Relaxed crystal structures

K2MgF4 (I4/mmm), relaxed in r2SCAN+rVV10:
{"group": "I4/mmm", "cell": {"a": 3.937, "c": 13.056}, "sites": [["K", "4e", 0, 0, 0.3521], ["Mg", "2a", 0, 0, 0], ["F", "4c", 0, 0.5, 0], ["F", "4e", 0, 0, 0.1528]]}

Na2MgBr4 (I4/mmm), relaxed in r2SCAN+rVV10:
{"group": "I4/mmm", "cell": {"a": 5.221, "c": 14.848}, "sites": [["Na", "4e", 0, 0, 0.3638], ["Mg", "2a", 0, 0, 0], ["Br", "4c", 0, 0.5, 0], ["Br", "4e", 0, 0, 0.1759]]}

Cs2MgF4 (I4/mmm), relaxed in r2SCAN+rVV10:
{"group": "I4/mmm", "cell": {"a": 4.151, "c": 14.561}, "sites": [["Cs", "4e", 0, 0, 0.3485], ["Mg", "2a", 0, 0, 0], ["F", "4c", 0, 0.5, 0], ["F", "4e", 0, 0, 0.135]]}
